Relaxed structures from a DFT study of these cases:
- bis(2,4-dimethylpentadienyl)ruthenium adsorbed on hydroxylated monoclinic ZrO2(-111), with 4.5 bridging OH per nm²
- the reaction O-H* + Ru(dmpd)2 → O-Ru(dmpd)* + Hdmpd (Ru(dmpd)2 = bis(2,4-dimethylpentadienyl)ruthenium) on hydroxylated monoclinic ZrO2(-111), with 4.5 bridging OH per nm²

They can include metastable forms and reference structures, such as a clean host or a free molecule. Learned potentials proposed many of the starting structures, and made any amorphous part.

A slab (C14H34O78RuZr36), relaxed in r2SCAN+rVV10 with the first 45 atoms held:
163
Lattice="11.9703 0 0 -4.9808 11.1149 0 0 0 32.5" pbc="T T F"
H 0.136 2.003 6.001
H 6.455 5.707 6.001
H 0.808 9.414 6
H 7.439 2.71 6.131
H 1.79 6.416 6.131
H -3.862 10.115 6.135
O -0.314 2.757 6.399
O 6.005 6.461 6.4
O 0.357 10.167 6.4
O 7.946 3.331 6.665
O 2.297 7.037 6.664
O -3.355 10.739 6.665
O 10.665 0.424 7.316
O 5.014 4.129 7.315
O -0.636 7.834 7.316
O 4.15 0.677 7.63
O 8.146 0.699 7.563
Zr 9.684 2.355 7.648
O -1.501 4.382 7.631
O 2.496 4.404 7.561
Zr 4.033 6.059 7.648
O -3.154 8.109 7.562
O 4.819 8.087 7.63
Zr -1.617 9.764 7.648
Zr 3.741 2.632 8.046
Zr -1.91 6.337 8.046
Zr 4.411 10.042 8.046
Zr 6.226 0.108 8.101
Zr 0.575 3.813 8.1
Zr 6.894 7.518 8.101
O 1.75 2.014 8.175
O 8.07 5.719 8.178
O 2.42 9.424 8.178
Zr 0.501 0.4 8.405
Zr 6.821 4.106 8.405
Zr 1.17 7.811 8.405
O 5.89 2.14 8.743
O 0.24 5.845 8.743
O 6.559 9.55 8.743
O -0.659 2.231 9.026
O 5.661 5.936 9.027
O 0.01 9.641 9.027
O 8.57 3.07 9.241
O 2.919 6.775 9.241
O -2.731 10.48 9.24
O 3.799 3.016 9.984
O -1.854 6.72 9.99
O 4.466 10.42 9.991
O 6.687 0.194 10.317
O 1.031 3.901 10.313
O 7.357 7.606 10.321
O 0.241 0.313 10.545
O 6.562 4.019 10.546
O 0.91 7.728 10.546
Zr 5.565 2.029 10.843
Zr -0.093 5.737 10.846
Zr 6.232 9.441 10.846
O 4.246 0.465 11.006
O -1.406 4.167 11.015
O 4.916 7.875 11.01
Zr -0.285 2.339 11.167
Zr 6.037 6.046 11.169
Zr 0.389 9.751 11.172
Zr 8.618 3.552 11.264
Zr 2.967 7.268 11.263
Zr -2.68 10.97 11.259
O 9.741 1.723 11.419
O 4.092 5.435 11.422
O -1.556 9.138 11.427
Zr 8.424 0.155 11.591
Zr 2.773 3.866 11.574
Zr -2.872 7.567 11.593
O 1.773 1.879 11.877
O 8.096 5.576 11.889
O 2.444 9.286 11.893
O 7.302 1.991 12.114
O 1.652 5.701 12.1
O -3.994 9.407 12.116
O 4.536 2.886 12.429
O -1.116 6.579 12.449
O 5.217 10.292 12.446
O -0.231 2.826 13.196
O 6.097 6.549 13.194
O 0.463 10.278 13.192
O 8.99 3.65 13.402
O 3.341 7.371 13.397
O -2.309 11.092 13.393
O 8.107 0.047 13.694
O 2.445 3.755 13.678
O -3.212 7.453 13.698
Zr 1.524 1.785 14.02
Zr 7.848 5.482 14.026
Zr 2.192 9.196 14.049
O 0.932 7.579 14.237
O 0.271 0.181 14.272
Zr 7.759 2.077 14.339
O 6.589 3.888 14.271
Zr 2.114 5.786 14.308
Zr -3.532 9.501 14.318
Zr 4.596 3.267 14.365
Zr -1.055 6.966 14.394
Zr 5.27 10.668 14.387
O -1.471 8.943 14.744
O 5.821 1.503 14.806
O 9.841 1.513 14.815
Zr -1.352 3.532 14.785
O 0.198 5.174 14.847
O 4.193 5.229 14.782
Zr 4.97 7.243 14.778
Zr -0.669 10.981 14.764
O 6.521 8.902 14.876
O 3.314 1.782 15.125
O -2.326 5.458 15.122
O 4.002 9.159 15.118
O 1.041 10.008 15.735
O 0.396 2.57 15.774
O 6.712 6.274 15.773
O 8.633 3.136 16.046
O 2.959 6.808 16.032
O -2.63 10.542 16.036
H 0.92 3.236 16.232
H 7.221 6.944 16.243
H 1.901 0.178 16.441
H 8.163 3.893 16.413
H 2.462 7.48 16.517
H 0.977 9.475 16.543
H 0.23 6.698 16.69
H -0.754 8.245 16.799
C -0.275 7.427 17.321
H -1.077 9.779 17.767
H 2.638 9.995 17.763
H -1.872 5.009 18.045
H -0.122 4.875 18.069
H 3.403 8.408 18.144
C 2.652 9.133 18.424
C -0.882 6.839 18.48
C -0.971 5.342 18.572
H 3.107 6.683 18.67
C -0.59 9.824 18.733
H -0.285 10.828 19.016
H 1.849 5.461 19.1
Ru 0.796 8.149 19.067
C 2.214 6.476 19.237
H 6.909 0.375 19.416
H -1.021 4.977 19.599
C -1.299 7.608 19.596
C -1.059 9.003 19.797
C 2.421 9.436 19.803
C 2.305 10.873 20.231
H 8.282 0.136 20.483
H -1.627 7.043 20.466
C 1.977 7.04 20.519
C 2.184 8.431 20.776
H 1.665 11.004 21.105
H 0.788 5.397 21.219
C -1.275 9.565 21.176
H -2.299 9.943 21.263
H -0.606 10.406 21.355
C 1.399 6.202 21.628
H 1.916 8.782 21.77
H -1.122 8.818 21.957
H 2.207 5.734 22.2
H 0.792 6.789 22.319

A slab (H12O78Zr36), relaxed in r2SCAN+rVV10 with the first 45 atoms held:
126
Lattice="11.9703 0 0 -4.9808 11.1149 0 0 0 32.5" pbc="T T F"
H 0.136 2.003 6.001
H 6.455 5.707 6.001
H 0.808 9.414 6
H 7.439 2.71 6.131
H 1.79 6.416 6.131
H -3.862 10.115 6.135
O -0.314 2.757 6.399
O 6.005 6.461 6.4
O 0.357 10.167 6.4
O 7.946 3.331 6.665
O 2.297 7.037 6.664
O -3.355 10.739 6.665
O 10.665 0.424 7.316
O 5.014 4.129 7.315
O -0.636 7.834 7.316
O 4.15 0.677 7.63
O 8.146 0.699 7.563
Zr 9.684 2.355 7.648
O -1.501 4.382 7.631
O 2.496 4.404 7.561
Zr 4.033 6.059 7.648
O -3.154 8.109 7.562
O 4.819 8.087 7.63
Zr -1.617 9.764 7.648
Zr 3.741 2.632 8.046
Zr -1.91 6.337 8.046
Zr 4.411 10.042 8.046
Zr 6.226 0.108 8.101
Zr 0.575 3.813 8.1
Zr 6.894 7.518 8.101
O 1.75 2.014 8.175
O 8.07 5.719 8.178
O 2.42 9.424 8.178
Zr 0.501 0.4 8.405
Zr 6.821 4.106 8.405
Zr 1.17 7.811 8.405
O 5.89 2.14 8.743
O 0.24 5.845 8.743
O 6.559 9.55 8.743
O -0.659 2.231 9.026
O 5.661 5.936 9.027
O 0.01 9.641 9.027
O 8.57 3.07 9.241
O 2.919 6.775 9.241
O -2.731 10.48 9.24
O 3.806 3.018 9.988
O -1.864 6.717 9.98
O 4.458 10.403 10.002
O 6.691 0.184 10.335
O 1.026 3.884 10.301
O 7.347 7.611 10.309
O 0.241 0.313 10.546
O 6.565 4.013 10.542
O 0.917 7.735 10.539
Zr -0.092 5.734 10.84
Zr 5.561 2.03 10.859
Zr 6.223 9.439 10.851
O 4.251 0.474 11.027
O -1.401 4.169 11.05
O 4.913 7.87 11.05
Zr 6.052 6.031 11.126
Zr -0.279 2.33 11.169
Zr 0.39 9.746 11.176
Zr 8.624 3.54 11.26
Zr 2.958 7.244 11.285
Zr -2.683 10.979 11.26
O 9.729 1.71 11.4
O 4.109 5.435 11.439
O -1.569 9.161 11.398
Zr 8.424 0.141 11.616
Zr 2.773 3.871 11.569
Zr -2.873 7.587 11.576
O 1.787 1.888 11.887
O 8.112 5.573 11.868
O 2.447 9.253 11.933
O 7.303 1.983 12.131
O 1.642 5.69 12.055
O -4.001 9.414 12.117
O -1.083 6.696 12.402
O 4.559 2.918 12.453
O 5.219 10.293 12.473
O 6.138 6.553 13.143
O -0.255 2.721 13.187
O 0.44 10.206 13.205
O 8.98 3.651 13.399
O -2.319 11.087 13.399
O 3.254 7.303 13.489
O 8.081 0.014 13.73
O 2.489 3.776 13.666
O -3.206 7.45 13.677
Zr 1.497 1.795 14.044
Zr 7.883 5.465 14.017
Zr 2.17 9.164 14.081
Zr 7.743 2.073 14.343
O 6.567 3.912 14.273
Zr -3.501 9.512 14.329
O 0.273 0.176 14.356
Zr 4.577 3.321 14.397
O 0.015 5.122 14.448
Zr 2.015 5.695 14.417
Zr -1.083 6.95 14.36
Zr 5.261 10.651 14.419
O 0.949 7.546 14.586
Zr 5.088 7.251 14.659
O 5.797 1.524 14.789
O 9.823 1.488 14.802
Zr -1.358 3.531 14.779
O -1.474 8.936 14.78
O 6.537 8.89 14.843
Zr -0.682 10.998 14.782
O 4.158 5.37 15.007
O 3.32 1.813 15.111
O 4.001 9.074 15.136
O -2.357 5.49 15.161
O 0.431 2.715 15.734
O 6.748 6.284 15.735
O 1.021 10.043 15.777
O 8.632 3.135 16.02
O -2.581 10.58 16.04
H 0.952 3.454 16.129
H 7.273 6.917 16.236
H 0.773 9.303 16.342
H 1.96 0.22 16.448
H 8.187 3.885 16.431
O 1.82 5.09 16.363
H 2.646 5.038 16.851

A slab (C7H22O78RuZr36), relaxed in r2SCAN+rVV10 with the first 45 atoms held:
144
Lattice="11.9703 0 0 -4.9808 11.1149 0 0 0 32.5" pbc="T T F"
H 0.136 2.003 6.001
H 6.455 5.707 6.001
H 0.808 9.414 6
H 7.439 2.71 6.131
H 1.79 6.416 6.131
H -3.862 10.115 6.135
O -0.314 2.757 6.399
O 6.005 6.461 6.4
O 0.357 10.167 6.4
O 7.946 3.331 6.665
O 2.297 7.037 6.664
O -3.355 10.739 6.665
O 10.665 0.424 7.316
O 5.014 4.129 7.315
O -0.636 7.834 7.316
O 4.15 0.677 7.63
O 8.146 0.699 7.563
Zr 9.684 2.355 7.648
O -1.501 4.382 7.631
O 2.496 4.404 7.561
Zr 4.033 6.059 7.648
O -3.154 8.109 7.562
O 4.819 8.087 7.63
Zr -1.617 9.764 7.648
Zr 3.741 2.632 8.046
Zr -1.91 6.337 8.046
Zr 4.411 10.042 8.046
Zr 6.226 0.108 8.101
Zr 0.575 3.813 8.1
Zr 6.894 7.518 8.101
O 1.75 2.014 8.175
O 8.07 5.719 8.178
O 2.42 9.424 8.178
Zr 0.501 0.4 8.405
Zr 6.821 4.106 8.405
Zr 1.17 7.811 8.405
O 5.89 2.14 8.743
O 0.24 5.845 8.743
O 6.559 9.55 8.743
O -0.659 2.231 9.026
O 5.661 5.936 9.027
O 0.01 9.641 9.027
O 8.57 3.07 9.241
O 2.919 6.775 9.241
O -2.731 10.48 9.24
O 3.805 3.024 9.989
O -1.863 6.718 9.981
O 4.461 10.404 10.001
O 6.691 0.187 10.331
O 1.026 3.885 10.304
O 7.35 7.611 10.31
O 0.244 0.313 10.547
O 6.564 4.012 10.542
O 0.916 7.735 10.54
Zr -0.093 5.735 10.845
Zr 5.559 2.032 10.86
Zr 6.225 9.438 10.851
O 4.249 0.475 11.016
O 4.915 7.87 11.045
O -1.401 4.167 11.052
Zr 6.052 6.033 11.126
Zr -0.278 2.331 11.169
Zr 0.392 9.748 11.172
Zr 8.623 3.538 11.258
Zr 2.96 7.243 11.282
Zr -2.68 10.978 11.256
O 9.73 1.71 11.396
O 4.111 5.435 11.44
O -1.566 9.16 11.401
Zr 8.426 0.144 11.611
Zr 2.773 3.874 11.577
Zr -2.868 7.583 11.582
O 1.791 1.89 11.882
O 8.111 5.569 11.867
O 2.454 9.257 11.921
O 7.301 1.982 12.129
O 1.646 5.693 12.052
O -3.997 9.412 12.12
O -1.097 6.68 12.408
O 4.551 2.913 12.46
O 5.226 10.296 12.473
O 6.14 6.559 13.143
O -0.256 2.7 13.191
O 0.458 10.242 13.187
O 8.981 3.641 13.398
O -2.319 11.096 13.395
O 3.269 7.315 13.485
O 8.09 0.017 13.725
O 2.475 3.777 13.687
O -3.21 7.442 13.686
Zr 1.509 1.786 14.03
Zr 7.878 5.46 14.012
Zr 2.184 9.172 14.061
Zr 7.745 2.066 14.347
O 6.568 3.904 14.271
Zr -3.496 9.507 14.322
O 0.284 0.171 14.372
Zr 4.576 3.322 14.406
O 0.014 5.103 14.428
Zr 2.026 5.721 14.417
Zr -1.081 6.936 14.373
Zr 5.27 10.65 14.42
O 0.934 7.569 14.476
Zr 5.088 7.245 14.664
O -1.464 8.945 14.724
O 5.807 1.514 14.811
O 9.828 1.484 14.817
Zr -1.361 3.535 14.769
O 6.543 8.884 14.85
Zr -0.671 11 14.766
O 4.165 5.35 14.964
O 3.32 1.805 15.117
O 4.006 9.078 15.136
O -2.367 5.468 15.154
O 0.438 2.687 15.745
O 6.75 6.277 15.739
O 1.008 10.003 15.776
O 8.621 3.126 16.029
O -2.556 10.55 16.048
H 0.947 3.4 16.163
H 7.272 6.931 16.215
H 0.73 9.197 16.228
H 8.16 3.877 16.419
O 1.814 5.534 16.411
H 1.985 0.191 16.452
H -0.974 8.148 16.906
H -1.934 6.714 17.431
C -1.013 7.275 17.563
H -1.784 4.926 17.816
Ru 0.68 6.056 17.805
H -0.552 3.604 17.913
C -0.796 4.637 18.158
H 0.376 9.444 18.403
C -0.485 7.527 18.875
C -0.022 8.902 19.264
C -0.275 5.077 19.424
H -0.869 9.487 19.638
H 0.885 3.307 19.767
C -0.257 6.457 19.77
H 0.745 8.874 20.038
C 0.413 4.106 20.341
H 0.277 6.707 20.682
H -0.321 3.638 21.004
H 1.171 4.59 20.958

A slab (C7H22O78RuZr36), relaxed in r2SCAN+rVV10 with the first 45 atoms held:
144
Lattice="11.9703 0 0 -4.9808 11.1149 0 0 0 32.5" pbc="T T F"
H 0.136 2.003 6.001
H 6.455 5.707 6.001
H 0.808 9.414 6
H 7.439 2.71 6.131
H 1.79 6.416 6.131
H -3.862 10.115 6.135
O -0.314 2.757 6.399
O 6.005 6.461 6.4
O 0.357 10.167 6.4
O 7.946 3.331 6.665
O 2.297 7.037 6.664
O -3.355 10.739 6.665
O 10.665 0.424 7.316
O 5.014 4.129 7.315
O -0.636 7.834 7.316
O 4.15 0.677 7.63
O 8.146 0.699 7.563
Zr 9.684 2.355 7.648
O -1.501 4.382 7.631
O 2.496 4.404 7.561
Zr 4.033 6.059 7.648
O -3.154 8.109 7.562
O 4.819 8.087 7.63
Zr -1.617 9.764 7.648
Zr 3.741 2.632 8.046
Zr -1.91 6.337 8.046
Zr 4.411 10.042 8.046
Zr 6.226 0.108 8.101
Zr 0.575 3.813 8.1
Zr 6.894 7.518 8.101
O 1.75 2.014 8.175
O 8.07 5.719 8.178
O 2.42 9.424 8.178
Zr 0.501 0.4 8.405
Zr 6.821 4.106 8.405
Zr 1.17 7.811 8.405
O 5.89 2.14 8.743
O 0.24 5.845 8.743
O 6.559 9.55 8.743
O -0.659 2.231 9.026
O 5.661 5.936 9.027
O 0.01 9.641 9.027
O 8.57 3.07 9.241
O 2.919 6.775 9.241
O -2.731 10.48 9.24
O 3.794 3.005 9.991
O -1.859 6.71 9.997
O 4.466 10.415 9.986
O 6.686 0.193 10.319
O 1.029 3.904 10.322
O 7.361 7.605 10.326
O 0.244 0.311 10.544
O 6.562 4.019 10.547
O 0.908 7.727 10.545
Zr 5.562 2.033 10.846
Zr 6.236 9.435 10.839
Zr -0.096 5.741 10.864
O 4.256 0.461 11.028
O -1.407 4.173 11.039
O 4.921 7.872 11.02
Zr -0.282 2.337 11.167
Zr 6.035 6.047 11.18
Zr 2.966 7.254 11.247
Zr 0.39 9.746 11.174
Zr 8.615 3.555 11.266
Zr -2.677 10.968 11.255
O 9.733 1.726 11.406
O 4.088 5.424 11.405
O -1.56 9.143 11.41
Zr 8.425 0.158 11.58
Zr 2.771 3.867 11.587
Zr -2.861 7.562 11.605
O 1.781 1.877 11.874
O 8.083 5.578 11.903
O 2.458 9.274 11.88
O 7.297 1.991 12.119
O 1.647 5.706 12.117
O -3.989 9.404 12.121
O 4.545 2.882 12.448
O 5.221 10.302 12.425
O -1.095 6.628 12.467
O -0.24 2.77 13.188
O 6.047 6.494 13.218
O 0.476 10.193 13.216
O 8.97 3.656 13.404
O 3.306 7.348 13.36
O -2.292 11.101 13.39
O 8.083 0.025 13.681
O 2.452 3.742 13.691
O -3.235 7.431 13.713
Zr 1.526 1.79 14.016
Zr 7.795 5.474 14.041
Zr 2.264 9.158 14.022
O 0.295 0.172 14.268
Zr 7.764 2.058 14.337
O 6.578 3.845 14.321
Zr -3.544 9.488 14.31
Zr 4.59 3.237 14.394
Zr 2.117 5.775 14.362
Zr 5.302 10.682 14.358
Zr -1.119 6.933 14.451
O 0.898 7.587 14.47
O 0.105 5.125 14.67
O -1.482 8.952 14.688
Zr -0.693 10.94 14.749
O 9.829 1.501 14.771
Zr -1.363 3.542 14.766
Zr 4.916 7.246 14.829
O 5.837 1.421 14.869
O 4.173 5.177 14.859
O 6.526 8.897 14.881
O 3.314 1.754 15.143
O 4.039 9.216 15.082
O -2.392 5.447 15.167
O 0.375 2.556 15.76
O 6.662 6.281 15.793
O 2.977 7.029 15.842
O 1.078 9.825 15.828
O -2.629 10.511 16.042
O 8.655 3.088 16.05
H 0.88 3.133 16.341
H 7.182 6.945 16.258
H 1.901 0.153 16.433
H 8.202 3.847 16.435
H 1.588 10.416 16.394
Ru 1.134 7.604 16.623
H -1.747 8.127 16.926
H 1.839 4.921 16.983
C -0.947 7.521 17.347
C 1.128 5.651 17.389
H 0.135 5.235 17.517
H -1.227 6.494 17.548
H -1.081 10.117 17.808
H 3.738 5.918 17.907
C -0.111 8.249 18.234
C 1.742 6.516 18.357
C -0.414 9.686 18.555
H 0.492 10.291 18.642
C 3.168 6.288 18.76
C 1.104 7.711 18.773
H 3.641 7.199 19.129
H 1.706 8.39 19.371
H -0.933 9.734 19.518
H 3.205 5.533 19.551

A slab (C7H22O78RuZr36), relaxed in r2SCAN+rVV10 with the first 45 atoms held:
144
Lattice="11.9703 0 0 -4.9808 11.1149 0 0 0 32.5" pbc="T T F"
H 0.136 2.003 6.001
H 6.455 5.707 6.001
H 0.808 9.414 6
H 7.439 2.71 6.131
H 1.79 6.416 6.131
H -3.862 10.115 6.135
O -0.314 2.757 6.399
O 6.005 6.461 6.4
O 0.357 10.167 6.4
O 7.946 3.331 6.665
O 2.297 7.037 6.664
O -3.355 10.739 6.665
O 10.665 0.424 7.316
O 5.014 4.129 7.315
O -0.636 7.834 7.316
O 4.15 0.677 7.63
O 8.146 0.699 7.563
Zr 9.684 2.355 7.648
O -1.501 4.382 7.631
O 2.496 4.404 7.561
Zr 4.033 6.059 7.648
O -3.154 8.109 7.562
O 4.819 8.087 7.63
Zr -1.617 9.764 7.648
Zr 3.741 2.632 8.046
Zr -1.91 6.337 8.046
Zr 4.411 10.042 8.046
Zr 6.226 0.108 8.101
Zr 0.575 3.813 8.1
Zr 6.894 7.518 8.101
O 1.75 2.014 8.175
O 8.07 5.719 8.178
O 2.42 9.424 8.178
Zr 0.501 0.4 8.405
Zr 6.821 4.106 8.405
Zr 1.17 7.811 8.405
O 5.89 2.14 8.743
O 0.24 5.845 8.743
O 6.559 9.55 8.743
O -0.659 2.231 9.026
O 5.661 5.936 9.027
O 0.01 9.641 9.027
O 8.57 3.07 9.241
O 2.919 6.775 9.241
O -2.731 10.48 9.24
O 3.794 3.016 9.978
O -1.86 6.708 9.996
O 4.473 10.43 9.99
O 6.681 0.181 10.306
O 1.028 3.906 10.304
O 7.358 7.597 10.332
O 0.242 0.309 10.542
O 6.568 4.029 10.542
O 0.911 7.725 10.546
Zr 5.564 2.028 10.838
Zr -0.097 5.734 10.846
Zr 6.228 9.442 10.856
O 4.25 0.463 11.034
O -1.411 4.167 11.03
O 4.92 7.88 11.023
Zr -0.27 2.331 11.132
Zr 6.04 6.042 11.179
Zr 0.389 9.743 11.168
Zr 8.613 3.542 11.287
Zr 2.968 7.268 11.259
Zr -2.678 10.96 11.259
O 9.759 1.729 11.447
O 4.087 5.448 11.406
O -1.569 9.127 11.411
Zr 8.423 0.165 11.58
Zr 2.775 3.877 11.569
Zr -2.878 7.558 11.605
O 1.793 1.873 11.859
O 8.097 5.555 11.928
O 2.458 9.293 11.885
O 7.296 1.986 12.066
O 1.648 5.708 12.109
O -4.001 9.399 12.126
O 4.556 2.947 12.406
O -1.11 6.59 12.456
O 5.22 10.31 12.459
O -0.168 2.885 13.134
O 6.085 6.516 13.211
O 0.429 10.166 13.189
O 3.332 7.373 13.398
O -2.311 11.071 13.398
O 8.944 3.621 13.496
O 8.118 0.061 13.689
O 2.46 3.759 13.665
O -3.216 7.444 13.718
Zr 1.554 1.793 14.019
Zr 2.185 9.191 14.029
Zr 7.829 5.46 14.075
O 0.258 0.202 14.25
Zr 2.136 5.801 14.329
O 0.937 7.595 14.32
Zr -3.547 9.497 14.329
Zr 7.718 2.021 14.404
Zr 4.576 3.255 14.353
O 6.59 3.859 14.441
Zr -1.065 6.959 14.398
Zr 5.26 10.723 14.398
O 5.705 1.43 14.589
Zr -1.205 3.544 14.702
O 0.198 5.215 14.821
O 4.18 5.237 14.789
Zr 4.966 7.264 14.795
O -1.478 8.912 14.821
Zr -0.683 10.956 14.765
O 9.826 1.623 14.903
O 6.503 8.945 14.885
O 3.308 1.776 15.143
O 4.001 9.196 15.107
O -2.329 5.412 15.151
O 0.5 2.619 15.664
O 6.697 6.327 15.784
O 1.1 10.064 15.759
O 3.028 6.87 16.042
O -2.671 10.554 16.044
H 1.644 10.744 16.184
H 7.209 6.97 16.285
H 1.879 0.228 16.391
O 7.684 1.892 16.445
H 2.58 7.633 16.426
H 6.831 2.083 16.846
H 10.854 0.028 17.278
H -1.862 4.639 17.376
Ru -0.071 2.527 17.473
H 9.551 1.241 17.649
C 10.589 0.958 17.791
H 9.272 3.083 17.774
C 10.184 3.665 17.862
H -4.301 10.603 18.668
H -0.205 5.641 18.788
C 11.334 1.154 19.003
C -0.972 3.657 19.044
C 0.271 0.062 19.503
C -0.543 2.432 19.617
C -0.426 4.943 19.597
H 1.099 0.451 20.097
H 6.692 10.478 20.123
H 0.481 4.788 20.182
H -1.173 5.421 20.239
H 0.172 2.515 20.43

A slab (C7H22O78RuZr36), relaxed in r2SCAN+rVV10 with the first 45 atoms held:
144
Lattice="11.9703 0 0 -4.9808 11.1149 0 0 0 32.5" pbc="T T F"
H 0.136 2.003 6.001
H 6.455 5.707 6.001
H 0.808 9.414 6
H 7.439 2.71 6.131
H 1.79 6.416 6.131
H -3.862 10.115 6.135
O -0.314 2.757 6.399
O 6.005 6.461 6.4
O 0.357 10.167 6.4
O 7.946 3.331 6.665
O 2.297 7.037 6.664
O -3.355 10.739 6.665
O 10.665 0.424 7.316
O 5.014 4.129 7.315
O -0.636 7.834 7.316
O 4.15 0.677 7.63
O 8.146 0.699 7.563
Zr 9.684 2.355 7.648
O -1.501 4.382 7.631
O 2.496 4.404 7.561
Zr 4.033 6.059 7.648
O -3.154 8.109 7.562
O 4.819 8.087 7.63
Zr -1.617 9.764 7.648
Zr 3.741 2.632 8.046
Zr -1.91 6.337 8.046
Zr 4.411 10.042 8.046
Zr 6.226 0.108 8.101
Zr 0.575 3.813 8.1
Zr 6.894 7.518 8.101
O 1.75 2.014 8.175
O 8.07 5.719 8.178
O 2.42 9.424 8.178
Zr 0.501 0.4 8.405
Zr 6.821 4.106 8.405
Zr 1.17 7.811 8.405
O 5.89 2.14 8.743
O 0.24 5.845 8.743
O 6.559 9.55 8.743
O -0.659 2.231 9.026
O 5.661 5.936 9.027
O 0.01 9.641 9.027
O 8.57 3.07 9.241
O 2.919 6.775 9.241
O -2.731 10.48 9.24
O 3.802 3.013 9.988
O -1.853 6.724 9.987
O 4.466 10.421 9.988
O 6.684 0.196 10.32
O 1.033 3.907 10.309
O 7.356 7.605 10.321
O 0.235 0.308 10.543
O 6.563 4.02 10.549
O 0.91 7.725 10.545
Zr 5.562 2.032 10.849
Zr -0.087 5.736 10.842
Zr 6.231 9.44 10.844
O 4.246 0.464 11.013
O -1.409 4.172 11.001
O 4.917 7.871 11.011
Zr -0.285 2.34 11.149
Zr 6.04 6.043 11.173
Zr 0.383 9.749 11.17
Zr 8.623 3.555 11.269
Zr 2.97 7.26 11.262
Zr -2.683 10.975 11.269
O 9.741 1.722 11.42
O 4.095 5.43 11.421
O -1.561 9.141 11.427
Zr 8.421 0.158 11.585
Zr 2.774 3.864 11.578
Zr -2.874 7.568 11.588
O 1.759 1.882 11.862
O 8.103 5.575 11.893
O 2.443 9.284 11.885
O 7.3 1.994 12.116
O 1.652 5.702 12.109
O -3.991 9.406 12.115
O -1.11 6.593 12.434
O 5.195 10.276 12.439
O 4.536 2.871 12.453
O -0.246 2.855 13.168
O 6.105 6.541 13.197
O 0.439 10.227 13.203
O 8.988 3.648 13.414
O 3.343 7.367 13.397
O -2.283 11.111 13.417
O 8.087 0.052 13.693
O 2.461 3.76 13.667
O -3.204 7.451 13.698
Zr 1.453 1.821 14.025
Zr 7.861 5.472 14.034
Zr 2.196 9.186 14.022
O 0.262 0.15 14.198
Zr 7.768 2.088 14.327
O 6.579 3.877 14.28
Zr 2.118 5.784 14.332
O 0.948 7.586 14.288
Zr -3.538 9.494 14.323
Zr 4.587 3.274 14.392
Zr -1.047 6.95 14.374
Zr 5.268 10.667 14.374
O 5.788 1.479 14.838
O 9.839 1.503 14.8
Zr -1.295 3.512 14.82
O 0.188 5.205 14.806
O 4.202 5.236 14.779
Zr 4.98 7.253 14.777
O -1.448 8.924 14.775
Zr -0.689 10.928 14.787
O 6.52 8.899 14.88
O -2.317 5.455 15.135
O 3.996 9.172 15.117
O 3.236 1.828 15.251
O 0.442 2.579 15.678
O 6.71 6.264 15.774
O 1.065 9.97 15.774
O 3.031 6.85 16.049
O -2.651 10.503 16.045
O 8.639 3.113 16.052
H 7.222 6.903 16.282
H 1.577 10.611 16.278
H 8.19 3.873 16.439
H 2.596 7.629 16.416
H 1.896 0.113 16.518
Ru 2.087 2.714 16.884
H 5.578 2.713 17.005
H 5.151 4.457 17.01
H 1.018 5.98 17.475
C 5.154 3.533 17.595
H -0.423 4.968 17.685
H 4.118 1.081 17.862
H 3.139 5.184 17.87
C 3.789 3.165 18.111
C 0.532 5.254 18.128
C 2.816 4.204 18.216
C 3.405 1.802 18.263
H -0.244 2.696 18.368
H 5.844 3.685 18.432
C 1.395 4.049 18.376
C 0.823 2.765 18.571
H 2.888 1.433 19.139
H 0.312 5.743 19.083
H 1.166 2.08 19.335
